Relaxed structures from a DFT study of an adatom of C on free-standing monolayer h-BN

They can include metastable forms and reference structures, such as a clean host or a free molecule. Learned potentials proposed many of the starting structures, and made any amorphous part.

A slab (B81CN81, charge +1, net moment 1 μB), relaxed in HSE06:
163
Lattice="22.4557 0 0 -11.2278 19.4472 0 0 0 16" pbc="T T F"
B 7.493 0.003 7.046
B 9.983 0.002 7.02
B 12.474 0.003 7.016
B 14.963 0.004 7.044
N 7.49 1.442 7.036
N 9.984 1.442 7.007
N 12.478 1.442 6.999
N 14.972 1.442 7.025
B 8.738 2.164 7.015
B 11.229 2.163 6.995
B 13.72 2.165 7.002
B 16.209 2.169 7.044
N 6.243 3.603 7.04
N 8.737 3.603 7.005
N 11.231 3.602 6.983
N 13.725 3.603 6.989
N 16.22 3.603 7.025
B 7.492 4.324 7.018
B 9.984 4.323 6.989
B 12.476 4.324 6.98
B 14.968 4.326 6.999
B 17.461 4.33 7.044
N 4.995 5.764 7.045
N 7.49 5.763 7.011
N 9.984 5.763 6.984
N 12.478 5.763 6.974
N 14.973 5.763 6.991
N 17.467 5.763 7.028
B -3.742 6.487 7.045
B 6.244 6.484 7.026
B 8.737 6.482 6.997
B 11.23 6.482 6.978
B 13.724 6.484 6.981
B 16.217 6.486 7.005
N -3.74 7.923 7.033
N 6.242 7.923 7.025
N 8.736 7.922 6.999
N 11.231 7.923 6.981
N 13.726 7.923 6.982
N 16.22 7.923 7.001
B -4.988 8.645 7.015
B -2.493 8.645 7.045
B 4.995 8.643 7.039
B 7.489 8.641 7.015
B 9.984 8.64 6.995
B 12.478 8.641 6.985
B 14.972 8.643 6.993
N -4.988 10.084 7.017
N -2.493 10.084 7.038
N 4.993 10.083 7.042
N 7.488 10.082 7.026
N 9.983 10.082 7.01
N 12.478 10.083 7
N 14.973 10.084 7.003
B -6.235 10.804 7.017
B -3.74 10.805 7.03
B -1.245 10.805 7.045
B 6.24 10.799 7.042
B 8.736 10.796 7.029
B 11.231 10.797 7.017
B 13.726 10.8 7.012
N -6.236 12.246 7.034
N -3.741 12.246 7.036
N -1.245 12.246 7.043
N 11.231 12.241 7.049
N 13.725 12.244 7.039
B -4.987 12.965 7.042
B -2.493 12.966 7.042
B 0.002 12.966 7.047
N -2.493 14.407 7.045
N 0.003 14.407 7.046
B -1.245 15.127 7.043
B 1.249 15.126 7.05
N -1.245 16.568 7.038
N 1.251 16.568 7.042
B -2.491 17.288 7.043
B 0.002 17.288 7.033
B 2.494 17.288 7.05
N -2.492 18.729 7.035
N 0.003 18.728 7.02
N 2.497 18.729 7.033
B 5.004 0.005 7.092
B 17.443 0.009 7.125
N 2.503 1.445 7.149
N 4.997 1.444 7.08
N 17.467 1.442 7.092
B 3.759 2.17 7.103
B 6.248 2.166 7.051
B 18.696 2.18 7.127
N 1.255 3.607 7.133
N 3.749 3.605 7.084
N 18.714 3.604 7.087
B -2.495 4.331 7.112
B 0.01 4.332 7.135
B 2.508 4.331 7.098
B 5 4.327 7.055
N -2.492 5.761 7.079
N 0.004 5.762 7.101
N 2.501 5.765 7.079
B -1.244 6.487 7.083
B 1.254 6.487 7.083
B 3.751 6.487 7.058
N -1.245 7.922 7.063
N 1.251 7.923 7.067
N 3.747 7.924 7.05
B 0.004 8.646 7.061
B 2.5 8.645 7.056
N 0.003 10.084 7.052
N 2.498 10.084 7.052
B 1.251 10.805 7.052
B 3.746 10.803 7.051
N 1.251 12.246 7.051
N 3.746 12.245 7.057
N 6.24 12.242 7.06
N 8.735 12.241 7.057
B 9.983 12.95 7.075
B -7.482 12.962 7.051
B 2.497 12.964 7.057
B 4.992 12.96 7.068
B 7.486 12.952 7.075
B 12.48 12.954 7.063
N -7.485 14.407 7.083
N -4.99 14.408 7.057
N 2.499 14.407 7.06
N 4.994 14.405 7.087
N 7.486 14.399 7.112
N 9.982 14.399 7.126
N 12.478 14.402 7.109
B -8.727 15.12 7.12
B -6.233 15.126 7.08
B -3.739 15.127 7.053
B 3.743 15.124 7.076
B 6.236 15.116 7.119
N -6.237 16.569 7.096
N -3.741 16.568 7.056
N 3.747 16.568 7.076
B -7.475 17.288 7.132
B -4.984 17.289 7.074
B 4.984 17.286 7.107
N -7.479 18.73 7.13
N -4.986 18.729 7.07
N 4.99 18.728 7.085
B 2.523 0.011 7.171
N 19.961 1.446 7.233
N 0.01 1.452 7.245
B -1.238 2.182 7.229
B 1.273 2.181 7.171
N -1.244 3.601 7.164
B 8.73 15.097 7.151
B 11.234 15.1 7.153
N -8.734 16.569 7.165
N 6.242 16.567 7.153
N 8.73 16.555 7.232
N 11.23 16.558 7.244
B -9.965 17.28 7.231
B 7.474 17.271 7.221
N 7.483 18.728 7.23
B 0.081 0.052 7.338
B 19.872 0.053 7.323
B 9.977 17.193 7.33
N -9.971 18.732 7.253
N 10.007 18.712 7.644
C 9.841 18.803 9.026

A slab (B81CN81, charge +1, net moment 1 μB), relaxed in HSE06:
163
Lattice="22.4557 0 0 -11.2278 19.4472 0 0 0 16" pbc="T T F"
B 12.476 0.001 0.046
B 14.966 0.002 0.039
N 12.476 1.441 0.033
N 14.97 1.441 0.025
N 17.464 1.441 0.042
B 11.23 2.163 0.038
B 13.721 2.162 0.022
B 16.212 2.164 0.024
N 11.229 3.602 0.027
N 13.723 3.601 0.013
N 16.217 3.601 0.013
N 18.712 3.602 0.037
B 9.984 4.323 0.033
B 12.476 4.322 0.017
B 14.968 4.323 0.01
B 17.46 4.325 0.02
N -2.496 5.762 0.041
N 7.488 5.763 0.043
N 9.982 5.762 0.026
N 12.476 5.762 0.015
N 14.97 5.762 0.01
N 17.465 5.762 0.017
B -3.746 6.485 0.028
B 6.243 6.485 0.048
B 8.736 6.483 0.032
B 11.229 6.481 0.021
B 13.722 6.481 0.015
B 16.216 6.483 0.016
N -3.743 7.922 0.033
N -1.248 7.922 0.046
N 6.239 7.923 0.041
N 8.734 7.922 0.032
N 11.229 7.922 0.027
N 13.723 7.921 0.025
N 16.218 7.922 0.026
B -4.991 8.642 0.037
B -2.496 8.644 0.043
B 4.992 8.644 0.045
B 7.487 8.642 0.038
B 9.982 8.64 0.034
B 12.476 8.639 0.034
B 14.97 8.64 0.034
N 2.495 10.083 0.049
N 4.991 10.083 0.045
N 7.486 10.082 0.045
N 9.981 10.081 0.048
B 3.743 10.804 0.049
B 6.238 10.802 0.05
N 2.495 18.727 0.045
B 7.496 0.004 0.117
B 9.985 0.002 0.073
B 17.455 0.003 0.062
B 19.935 0.008 0.14
N 7.489 1.442 0.097
N 9.982 1.441 0.058
N 19.959 1.441 0.104
B 6.251 2.169 0.111
B 8.74 2.164 0.067
B 18.701 2.168 0.057
B 21.188 2.179 0.137
N -1.249 3.603 0.093
N 3.747 3.606 0.125
N 6.242 3.604 0.083
N 8.735 3.602 0.05
B -0.003 4.329 0.112
B 2.502 4.33 0.125
B 5 4.33 0.089
B 7.493 4.326 0.057
B 19.953 4.329 0.054
N 0 5.76 0.077
N 2.496 5.761 0.087
N 4.993 5.764 0.065
B -1.25 6.485 0.053
B 1.248 6.486 0.074
B 3.747 6.486 0.067
N 1.248 7.921 0.057
N 3.743 7.922 0.052
B 0 8.644 0.051
B 2.496 8.644 0.052
N -4.991 10.083 0.055
N -2.496 10.083 0.053
N 0 10.083 0.052
N 12.476 10.081 0.053
N 14.971 10.082 0.055
B -3.743 10.803 0.064
B -1.248 10.804 0.058
B 1.247 10.804 0.053
B 8.733 10.798 0.056
B 11.228 10.795 0.063
B 13.723 10.796 0.068
B 16.218 10.799 0.068
N -6.238 12.242 0.097
N -3.744 12.245 0.084
N -1.249 12.245 0.069
N 1.247 12.244 0.058
N 3.743 12.244 0.054
N 6.238 12.244 0.061
N 8.733 12.241 0.076
N 11.228 12.24 0.092
N 13.723 12.24 0.1
B 12.475 12.949 0.117
B -4.99 12.961 0.105
B -2.495 12.964 0.085
B 0 12.965 0.067
B 2.495 12.964 0.058
B 4.989 12.963 0.062
B 7.484 12.959 0.079
B 9.978 12.951 0.1
B 14.972 12.953 0.117
N -4.993 14.406 0.134
N -2.497 14.406 0.101
N -0.001 14.406 0.074
N 2.495 14.406 0.061
N 4.991 14.406 0.07
N 7.486 14.405 0.1
N 9.978 14.399 0.137
B -3.741 15.124 0.125
B -1.247 15.126 0.089
B 1.247 15.126 0.066
B 3.741 15.125 0.064
B 6.235 15.123 0.088
B 8.728 15.115 0.138
N -3.745 16.568 0.135
N -1.249 16.567 0.09
N 1.247 16.567 0.064
N 3.743 16.567 0.06
N 6.239 16.567 0.091
B -2.492 17.288 0.108
B 0.001 17.287 0.072
B 2.494 17.287 0.056
B 4.986 17.287 0.067
B 7.476 17.285 0.123
N -2.493 18.728 0.099
N 0.001 18.727 0.063
N 4.989 18.727 0.052
N 7.482 18.727 0.101
B 5.015 0.01 0.191
N -0.003 1.445 0.247
N 4.996 1.444 0.158
B 1.254 2.181 0.235
B 3.765 2.18 0.173
N 1.248 3.599 0.161
N -7.486 14.401 0.159
N 12.475 14.399 0.166
B -6.235 15.118 0.168
B 11.222 15.097 0.183
B 13.726 15.099 0.195
N -6.242 16.568 0.204
N 8.734 16.566 0.172
B -4.983 17.287 0.168
B 9.965 17.27 0.243
N -4.986 18.729 0.157
N 9.974 18.727 0.248
B 22.364 0.052 0.341
N 2.503 1.451 0.253
N -8.734 16.558 0.28
N 11.222 16.554 0.262
B -7.473 17.279 0.264
N -7.478 18.732 0.276
B 2.573 0.052 0.355
B 12.469 17.193 0.36
N -9.956 18.715 0.666
C -10.118 18.813 2.048

A slab (B81CN81), relaxed in HSE06:
163
Lattice="22.4557 0 0 -11.2278 19.4472 0 0 0 16" pbc="T T F"
B 0.047 0.027 7.335
B 2.505 0 7.346
B 4.994 0 7.346
N 2.494 1.44 7.322
N 4.991 1.441 7.336
B 1.253 2.169 7.347
B 3.746 2.163 7.329
N 3.743 3.602 7.337
B 2.497 4.325 7.347
N 9.974 18.723 7.285
B 7.487 0.001 7.365
B 9.981 0.001 7.39
B 12.475 0.001 7.411
B 14.967 0.003 7.44
N -0.002 1.445 7.377
N 7.486 1.441 7.368
N 9.98 1.441 7.4
N 12.475 1.442 7.428
B 6.24 2.162 7.354
B 8.734 2.162 7.389
B 11.228 2.162 7.421
N -1.247 3.611 7.428
N 1.249 3.604 7.354
N 6.238 3.602 7.363
N 8.733 3.602 7.4
N 11.228 3.602 7.432
B -0.001 4.328 7.382
B 4.992 4.323 7.355
B 7.487 4.322 7.388
B 9.981 4.322 7.422
B 12.475 4.323 7.449
N -2.495 5.769 7.428
N 0.001 5.766 7.377
N 2.496 5.763 7.357
N 4.991 5.762 7.369
N 7.486 5.762 7.401
N 9.981 5.762 7.433
B -3.743 6.487 7.435
B -1.247 6.487 7.399
B 1.249 6.485 7.367
B 3.744 6.484 7.367
B 6.239 6.483 7.391
B 8.734 6.482 7.423
B 11.228 6.483 7.446
N -3.742 7.927 7.42
N -1.246 7.926 7.393
N 1.249 7.925 7.374
N 3.744 7.923 7.378
N 6.239 7.922 7.402
N 8.733 7.922 7.434
N 16.219 7.925 7.439
B -4.989 8.645 7.425
B -2.494 8.646 7.404
B 0.001 8.646 7.383
B 2.497 8.644 7.377
B 4.992 8.643 7.392
B 7.486 8.643 7.423
B 14.971 8.644 7.444
N -4.988 10.085 7.417
N -2.493 10.086 7.398
N 0.002 10.085 7.384
N 2.496 10.084 7.382
N 4.991 10.083 7.397
N 7.486 10.082 7.431
N 14.973 10.083 7.439
B -6.235 10.803 7.425
B -3.741 10.805 7.404
B -1.246 10.806 7.389
B 1.249 10.805 7.381
B 3.744 10.804 7.387
B 6.239 10.802 7.414
N -6.234 12.243 7.419
N -3.74 12.245 7.398
N -1.245 12.246 7.386
N 1.249 12.245 7.38
N 3.744 12.244 7.384
N 6.238 12.241 7.412
B -7.481 12.961 7.435
B -4.987 12.964 7.403
B -2.493 12.965 7.389
B 0.002 12.966 7.381
B 2.497 12.965 7.378
B 4.992 12.964 7.392
B 7.486 12.96 7.442
N -7.479 14.402 7.427
N -4.987 14.405 7.391
N -2.493 14.406 7.383
N 0.002 14.406 7.379
N 2.496 14.406 7.374
N 4.991 14.404 7.382
N 7.483 14.398 7.443
B -6.234 15.123 7.397
B -3.74 15.125 7.381
B -1.245 15.126 7.38
B 1.249 15.127 7.377
B 3.744 15.126 7.376
B 6.239 15.122 7.402
N -8.724 16.562 7.427
N -6.234 16.565 7.375
N -3.74 16.566 7.372
N -1.246 16.567 7.379
N 1.248 16.567 7.382
N 3.742 16.567 7.381
N 6.237 16.565 7.396
B -7.48 17.282 7.38
B -4.987 17.286 7.365
B -2.493 17.287 7.375
B 0.001 17.287 7.385
B 2.495 17.288 7.39
B 4.988 17.289 7.402
N -9.977 18.723 7.376
N -7.482 18.726 7.353
N -4.988 18.727 7.355
N -2.494 18.728 7.375
N 0 18.728 7.395
N 2.493 18.728 7.41
N 4.983 18.729 7.442
B 17.457 0.002 7.512
N 14.969 1.443 7.469
B 13.723 2.163 7.453
B 16.217 2.164 7.507
B 21.194 2.175 7.477
N 13.722 3.603 7.462
N 16.217 3.606 7.493
N 18.711 3.614 7.499
B -2.498 4.33 7.456
B 14.97 4.324 7.472
B 17.463 4.329 7.483
N 12.475 5.763 7.452
N 14.97 5.765 7.46
N 17.465 5.768 7.455
B 13.723 6.483 7.455
B 16.217 6.486 7.452
N 11.229 7.922 7.453
N 13.724 7.923 7.452
B 9.981 8.642 7.45
B 12.476 8.643 7.455
N 9.982 10.082 7.463
N 12.478 10.082 7.461
B 8.734 10.803 7.455
B 11.23 10.802 7.473
B 13.725 10.801 7.452
N 8.734 12.241 7.471
N 11.231 12.241 7.494
N 13.728 12.241 7.455
B 9.983 12.962 7.508
B 12.48 12.959 7.483
N 12.485 14.397 7.498
B -8.727 15.118 7.455
B 8.731 15.117 7.514
N 8.723 16.547 7.529
B 7.479 17.283 7.477
B 12.481 17.267 7.476
N 7.464 18.728 7.528
N 17.462 1.447 7.554
N 19.96 1.478 7.624
B 18.71 2.175 7.565
N 9.984 14.399 7.555
B 11.239 15.116 7.565
N 11.261 16.547 7.624
B 19.94 0.03 7.734
B 9.996 17.253 7.735
C 9.624 18.521 8.715

A slab (B81CN81, net moment 2 μB), relaxed in HSE06:
163
Lattice="22.4557 0 0 -11.2278 19.4472 0 0 0 16" pbc="T T F"
B 2.496 8.642 7.049
N 2.496 10.083 7.043
N 4.992 10.083 7.045
B 3.744 10.803 7.042
N 3.744 12.244 7.044
B 12.477 -0.001 7.134
B 14.971 -0.001 7.114
B 17.464 0 7.124
N 12.477 1.44 7.143
N 14.971 1.44 7.126
N 17.465 1.44 7.134
B 13.725 2.16 7.139
B 16.219 2.16 7.131
N -1.249 3.606 7.139
N 3.745 3.602 7.14
N 6.24 3.601 7.142
N 13.724 3.601 7.146
N 16.218 3.601 7.135
N 18.713 3.602 7.134
B -2.496 4.323 7.123
B -0.001 4.322 7.127
B 2.496 4.321 7.123
B 4.993 4.322 7.124
B 7.488 4.322 7.136
B 9.983 4.321 7.149
B 14.972 4.321 7.143
B 17.466 4.321 7.13
N -2.495 5.763 7.103
N 0.001 5.763 7.09
N 2.496 5.761 7.083
N 4.992 5.762 7.093
N 7.487 5.762 7.116
N 9.982 5.761 7.141
N 14.972 5.761 7.146
N 17.466 5.762 7.126
B -3.742 6.482 7.113
B -1.247 6.482 7.089
B 1.248 6.482 7.075
B 3.744 6.482 7.075
B 6.24 6.482 7.093
B 8.735 6.482 7.122
B 11.23 6.481 7.146
B 16.219 6.481 7.139
N -3.741 7.923 7.114
N -1.246 7.923 7.08
N 1.249 7.922 7.057
N 3.744 7.922 7.053
N 6.239 7.922 7.073
N 8.734 7.922 7.108
N 11.229 7.922 7.141
N 16.219 7.922 7.143
B -4.989 8.642 7.133
B -2.494 8.642 7.099
B 0.001 8.643 7.067
B 4.992 8.642 7.056
B 7.487 8.642 7.084
B 9.982 8.642 7.122
B 12.477 8.641 7.15
N -4.988 10.082 7.143
N -2.494 10.083 7.107
N 0.001 10.083 7.068
N 7.487 10.083 7.074
N 9.982 10.082 7.117
B -3.741 10.802 7.132
B -1.246 10.803 7.092
B 1.249 10.803 7.057
B 6.239 10.803 7.056
B 8.734 10.802 7.094
B 11.229 10.801 7.137
N -3.741 12.243 7.146
N -1.246 12.244 7.104
N 1.249 12.244 7.064
N 6.239 12.244 7.054
N 8.734 12.243 7.094
N 11.229 12.242 7.143
B -2.493 12.963 7.134
B 0.002 12.964 7.09
B 2.496 12.964 7.057
B 4.992 12.964 7.05
B 7.487 12.964 7.076
B 9.981 12.962 7.125
N -2.493 14.404 7.149
N 0.001 14.404 7.104
N 2.496 14.404 7.069
N 4.991 14.404 7.059
N 7.487 14.405 7.085
N 9.981 14.402 7.142
B -1.245 15.124 7.134
B 1.249 15.125 7.093
B 3.744 15.125 7.068
B 6.239 15.125 7.077
B 8.733 15.125 7.124
N -1.246 16.565 7.146
N 1.249 16.565 7.107
N 3.743 16.565 7.082
N 6.238 16.565 7.091
B 0.002 17.285 7.133
B 2.496 17.286 7.1
B 4.991 17.286 7.09
B 7.484 17.287 7.128
N 0.002 18.726 7.143
N 2.496 18.726 7.115
N 4.989 18.726 7.104
N 7.481 18.726 7.14
B 5.004 0.003 7.212
B 7.492 0.001 7.182
B 9.984 0 7.16
B 19.954 -0.001 7.209
N 2.5 1.444 7.239
N 4.995 1.441 7.19
N 7.489 1.44 7.172
N 9.983 1.44 7.161
N 19.958 1.442 7.202
B -1.25 2.167 7.209
B 1.24 2.165 7.235
B 3.748 2.166 7.189
B 6.243 2.162 7.168
B 8.737 2.161 7.162
B 11.231 2.16 7.154
B 18.713 2.161 7.155
N 1.249 3.601 7.15
N 8.735 3.601 7.151
N 11.23 3.601 7.154
B 12.477 4.321 7.152
N 12.477 5.761 7.153
B 13.725 6.481 7.152
N 13.724 7.922 7.155
B 14.972 8.641 7.154
N 12.477 10.082 7.151
N 14.972 10.082 7.161
B -6.235 10.801 7.16
B 13.725 10.8 7.163
N -6.235 12.241 7.173
N 13.725 12.241 7.173
B -7.482 12.958 7.183
B -4.988 12.962 7.169
B 12.477 12.959 7.169
N -7.481 14.4 7.199
N -4.988 14.404 7.185
N 12.477 14.401 7.191
B -6.234 15.121 7.204
B -3.74 15.124 7.175
B 11.226 15.118 7.19
B 13.727 15.112 7.213
N -8.727 16.556 7.249
N -6.235 16.565 7.221
N -3.74 16.565 7.185
N 8.733 16.565 7.151
N 11.227 16.56 7.24
B -7.478 17.282 7.248
B -4.985 17.286 7.204
B -2.491 17.286 7.169
B 9.973 17.291 7.236
N -7.473 18.727 7.249
N -4.983 18.726 7.199
N -2.491 18.726 7.172
B 2.538 0.021 7.308
N -0.005 1.456 7.289
B 12.478 17.239 7.309
N 9.964 18.724 7.289
B 22.411 0.026 7.531
N -9.949 18.709 7.453
C -10.35 18.941 8.958

A slab (B81CN81, charge -1, net moment 1 μB), relaxed in HSE06:
163
Lattice="22.4557 0 0 -11.2278 19.4472 0 0 0 16" pbc="T T F"
N -9.98 18.722 7.203
N -2.495 5.764 7.439
N 0 5.768 7.429
N 2.496 5.768 7.441
B -3.74 6.48 7.433
B -1.246 6.481 7.419
B 1.248 6.481 7.419
B 3.741 6.481 7.441
B 16.221 6.479 7.448
N -3.742 7.923 7.413
N -1.248 7.925 7.396
N 1.248 7.926 7.395
N 3.743 7.925 7.417
N 6.238 7.923 7.446
N 16.219 7.922 7.435
B -4.989 8.642 7.421
B -2.494 8.642 7.399
B 0.001 8.643 7.389
B 2.495 8.643 7.4
B 4.989 8.642 7.426
B 14.971 8.643 7.442
N -4.989 10.083 7.418
N -2.494 10.084 7.394
N 0 10.085 7.382
N 2.495 10.085 7.392
N 4.99 10.084 7.418
N 7.485 10.083 7.444
N 14.971 10.083 7.441
B -6.237 10.805 7.433
B -3.742 10.804 7.408
B -1.247 10.803 7.389
B 1.248 10.803 7.387
B 3.742 10.803 7.405
B 6.237 10.804 7.432
B 13.723 10.806 7.45
N -6.236 12.243 7.442
N -3.741 12.243 7.417
N -1.246 12.244 7.396
N 1.248 12.244 7.392
N 3.742 12.244 7.408
N 6.236 12.243 7.435
B -4.989 12.965 7.438
B -2.494 12.964 7.414
B 0 12.964 7.399
B 2.495 12.964 7.404
B 4.99 12.964 7.427
N -2.492 14.403 7.433
N 0.001 14.404 7.414
N 2.494 14.404 7.417
N 4.987 14.403 7.44
B -1.247 15.124 7.434
B 1.248 15.124 7.423
B 3.742 15.124 7.436
N 1.248 16.564 7.439
B 12.476 17.28 7.427
N 9.981 1.438 7.503
N 12.475 1.438 7.479
N 14.97 1.438 7.487
N 17.465 1.438 7.535
B 8.728 2.156 7.525
B 11.226 2.158 7.49
B 13.725 2.158 7.481
B 16.223 2.156 7.503
N -1.248 3.608 7.509
N 1.248 3.613 7.505
N 3.744 3.608 7.529
N 6.237 3.601 7.538
N 8.732 3.599 7.514
N 11.228 3.599 7.488
N 13.723 3.599 7.477
N 16.219 3.599 7.487
N 18.714 3.6 7.507
B -2.489 4.317 7.485
B 0.002 4.32 7.478
B 2.494 4.32 7.489
B 4.984 4.318 7.512
B 7.479 4.317 7.512
B 9.977 4.318 7.494
B 12.476 4.319 7.478
B 14.974 4.318 7.474
B 17.472 4.316 7.481
N 4.99 5.764 7.469
N 7.485 5.761 7.485
N 9.98 5.761 7.482
N 12.476 5.76 7.471
N 14.971 5.76 7.46
N 17.466 5.761 7.451
B 6.235 6.48 7.467
B 8.73 6.48 7.477
B 11.227 6.48 7.472
B 13.724 6.48 7.461
N 8.733 7.922 7.463
N 11.228 7.922 7.464
N 13.723 7.922 7.453
B 7.484 8.642 7.451
B 9.98 8.643 7.462
B 12.476 8.643 7.457
N 9.98 10.083 7.458
N 12.476 10.083 7.454
B 8.732 10.805 7.453
B 11.228 10.806 7.457
N 8.731 12.243 7.457
N 11.227 12.244 7.459
N 13.724 12.244 7.453
B -7.484 12.968 7.458
B 7.484 12.965 7.452
B 9.98 12.968 7.466
B 12.475 12.971 7.457
N -7.482 14.402 7.477
N -4.986 14.402 7.459
N 7.481 14.402 7.465
N 9.977 14.402 7.481
N 12.475 14.405 7.458
B -8.73 15.133 7.475
B -6.236 15.128 7.485
B -3.741 15.125 7.462
B 6.237 15.125 7.465
B 8.731 15.128 7.488
B 11.226 15.133 7.476
N -8.725 16.561 7.483
N -6.229 16.56 7.53
N -3.737 16.562 7.496
N -1.245 16.563 7.456
N 3.74 16.563 7.453
N 6.232 16.562 7.492
N 8.724 16.56 7.526
N 11.221 16.561 7.481
B -4.989 17.285 7.54
B -2.495 17.284 7.488
B 0 17.285 7.455
B 2.495 17.285 7.452
B 4.99 17.285 7.481
B 7.484 17.285 7.532
N -2.492 18.724 7.509
N 0.001 18.725 7.471
N 2.494 18.725 7.466
N 4.988 18.724 7.496
B -3.747 19.443 7.55
B -1.249 19.444 7.494
B 1.248 19.445 7.472
B 3.744 19.444 7.483
B 6.242 19.443 7.533
N 4.992 1.439 7.642
N 7.486 1.438 7.558
N 19.958 1.439 7.622
B -1.231 2.154 7.598
B 1.248 2.161 7.61
B 3.726 2.154 7.614
B 6.226 2.153 7.582
B 18.725 2.153 7.556
B -7.479 17.296 7.583
B 9.974 17.297 7.577
N -4.984 18.722 7.579
N 7.479 18.722 7.565
B 8.744 19.437 7.642
N -0.004 1.462 7.658
N 2.498 1.462 7.666
N -7.465 18.71 7.728
N 9.96 18.71 7.719
B -6.249 19.436 7.657
B -11.194 19.424 7.866
B -8.768 19.423 7.871
C -9.983 18.942 8.797

A slab (B81CN81, charge -1, net moment 1 μB), relaxed in HSE06:
163
Lattice="22.4557 0 0 -11.2278 19.4472 0 0 0 16" pbc="T T F"
N 9.979 18.729 7.203
B 7.483 0 7.33
B 9.981 0.001 7.292
B 12.478 0 7.311
N 7.485 1.442 7.34
N 9.981 1.442 7.293
N 12.477 1.442 7.302
N 14.972 1.441 7.349
B 8.731 2.161 7.315
B 11.229 2.161 7.293
B 13.727 2.16 7.318
N 8.733 3.603 7.321
N 11.229 3.603 7.294
N 13.725 3.603 7.307
N 16.22 3.603 7.349
B 9.98 4.323 7.309
B 12.478 4.323 7.299
B 14.975 4.322 7.321
N 9.981 5.764 7.322
N 12.476 5.764 7.304
N 14.972 5.764 7.312
N 17.467 5.765 7.344
B 8.732 6.485 7.35
B 11.229 6.486 7.321
B 13.725 6.485 7.309
B 16.221 6.484 7.32
N -3.741 7.926 7.321
N 11.229 7.926 7.346
N 13.724 7.925 7.319
N 16.22 7.925 7.308
B -4.988 8.645 7.307
B -2.493 8.645 7.322
B 12.476 8.648 7.346
B 14.972 8.646 7.316
N -4.988 10.085 7.295
N -2.493 10.086 7.297
N 0.001 10.086 7.327
N 14.973 10.085 7.326
B -6.236 10.806 7.312
B -3.741 10.806 7.289
B -1.246 10.806 7.303
B 1.249 10.806 7.343
N -6.234 12.244 7.32
N -3.74 12.245 7.281
N -1.246 12.246 7.288
N 1.248 12.246 7.333
B -4.989 12.967 7.301
B -2.493 12.966 7.28
B 0.002 12.966 7.305
N -4.985 14.405 7.308
N -2.492 14.406 7.277
N 0.001 14.406 7.299
B -3.741 15.127 7.293
B -1.246 15.127 7.284
B 1.249 15.126 7.328
N -3.739 16.566 7.301
N -1.245 16.567 7.283
N 1.248 16.567 7.322
B -4.99 17.287 7.343
B -2.494 17.287 7.291
B 0.002 17.287 7.297
N -2.493 18.728 7.297
N 0.001 18.728 7.293
N 2.495 18.727 7.343
B 14.975 -0.001 7.372
B 19.958 0.004 7.411
N 4.991 1.442 7.444
N 17.468 1.442 7.399
B 6.232 2.159 7.389
B 16.226 2.159 7.366
B 18.723 2.16 7.428
N 6.238 3.603 7.389
N 18.714 3.607 7.416
B -2.49 4.323 7.431
B 4.986 4.32 7.424
B 7.482 4.322 7.354
B 17.471 4.322 7.37
N -2.494 5.768 7.389
N 0.001 5.77 7.437
N 2.496 5.767 7.439
N 4.99 5.765 7.406
N 7.485 5.764 7.36
B -3.739 6.484 7.351
B -1.245 6.485 7.393
B 1.248 6.485 7.421
B 3.741 6.483 7.414
B 6.236 6.484 7.384
N -1.246 7.928 7.352
N 1.249 7.928 7.383
N 3.743 7.926 7.396
N 6.238 7.925 7.392
N 8.733 7.926 7.375
B 0.001 8.645 7.354
B 2.496 8.645 7.383
B 4.99 8.646 7.398
B 7.486 8.648 7.399
B 9.981 8.649 7.381
N 2.495 10.086 7.369
N 4.99 10.086 7.409
N 7.485 10.086 7.433
N 9.981 10.086 7.426
N 12.477 10.086 7.378
B 3.743 10.806 7.393
B 6.238 10.808 7.438
B 11.229 10.813 7.43
B 13.724 10.809 7.365
N 3.741 12.245 7.401
N 13.727 12.245 7.394
B -7.484 12.968 7.366
B 2.496 12.966 7.367
B 4.991 12.967 7.446
N -7.478 14.403 7.386
N 2.494 14.405 7.366
B -6.237 15.127 7.354
B 3.744 15.126 7.411
N -6.23 16.565 7.373
N 3.74 16.566 7.402
B -7.485 17.287 7.444
B 2.498 17.286 7.355
B 4.994 17.285 7.443
N -4.987 18.727 7.361
N 4.988 18.727 7.422
B -6.242 19.445 7.427
B 6.245 19.443 7.432
N 19.963 1.45 7.458
B 3.733 2.156 7.509
N -1.247 3.613 7.492
N 1.248 3.61 7.534
N 3.743 3.605 7.479
B 0.002 4.324 7.494
B 2.492 4.321 7.486
B 8.734 10.812 7.46
N 6.236 12.245 7.47
N 8.732 12.246 7.518
N 11.23 12.246 7.484
B 7.486 12.972 7.52
B 9.982 12.979 7.547
B 12.477 12.973 7.461
N 4.986 14.404 7.462
N 12.483 14.402 7.501
B -8.731 15.129 7.457
B 6.238 15.126 7.519
N -8.72 16.561 7.486
N 6.23 16.563 7.509
N -7.477 18.725 7.477
N 7.48 18.724 7.464
N 2.498 1.445 7.598
B -1.233 2.163 7.558
B 1.236 2.158 7.623
N 7.48 14.404 7.564
N 9.981 14.404 7.627
B 8.732 15.142 7.648
B 11.234 15.144 7.6
B -9.977 17.287 7.604
B 7.493 17.277 7.571
B -8.744 19.437 7.579
N -0.002 1.468 7.711
N 8.71 16.559 7.726
N 11.248 16.553 7.663
N -9.956 18.72 7.654
B 9.981 17.33 7.872
B 11.194 19.431 7.864
C 10.173 18.623 8.797
